Relaxed point defects in Bi3Sb (R3m)

Each is one defect in a periodic cell, named by the atoms that it adds and removes. Nearby atoms may have rearranged, and its site needn't be the most stable one. Unless it was free, the lattice is the bulk crystal's, which may come from another functional.

One Bi vacancy (Bi35Sb12), relaxed in r2SCAN:
47
Lattice="-4.4859 -10.3597 8.1704 -4.4859 12.9496 -16.3407 2.2429 -22.0144 8.1704" pbc="T T T"
Sb -4.478 10.355 -14.823
Bi -4.527 7.783 -12.309
Bi -4.445 5.203 -10.67
Bi -2.244 -9.065 -8.162
Bi -4.505 -5.184 -8.144
Bi -6.742 -1.309 -8.144
Bi -4.466 2.57 -8.127
Bi -2.333 -1.347 -7.992
Sb -4.486 -7.76 -6.653
Sb -6.77 -3.909 -6.623
Sb -2.168 3.91 -6.636
Sb -2.264 -4.073 -6.455
Sb -4.659 0.076 -6.455
Bi -4.381 -10.299 -4.201
Bi -2.26 -6.578 -4.242
Bi -4.5 -2.598 -4.166
Bi -2.222 1.3 -4.18
Bi -6.738 -6.517 -4.138
Bi -4.526 -12.858 -2.56
Bi -6.67 -9.145 -2.56
Bi -4.44 -5.22 -2.59
Bi -2.229 -1.287 -2.568
Bi -4.493 -15.513 0.044
Bi -2.253 -11.62 0.006
Bi -4.461 -7.796 0.006
Bi -0.019 -7.781 -0.017
Bi -2.253 -3.892 0.038
Sb -4.446 -18.106 1.523
Sb -2.184 -14.192 1.535
Sb -4.544 -10.393 1.563
Sb 0.003 -10.345 1.551
Sb -2.228 -6.48 1.551
Bi -4.584 -20.683 3.928
Bi -2.273 -16.852 3.96
Bi -0.013 -12.972 3.977
Bi -4.471 -12.934 3.991
Bi -2.205 -9.043 4.021
Bi -2.306 -19.449 5.541
Bi -4.538 -15.582 5.541
Bi -4.497 -23.249 5.581
Bi -0.016 -15.549 5.593
Bi -2.21 -11.646 5.617
Bi -2.254 -22.02 8.208
Bi -4.369 -25.832 8.265
Sb -2.042 -24.488 9.9
Bi -2.269 -27.194 12.148
Bi -2.219 -29.76 13.787
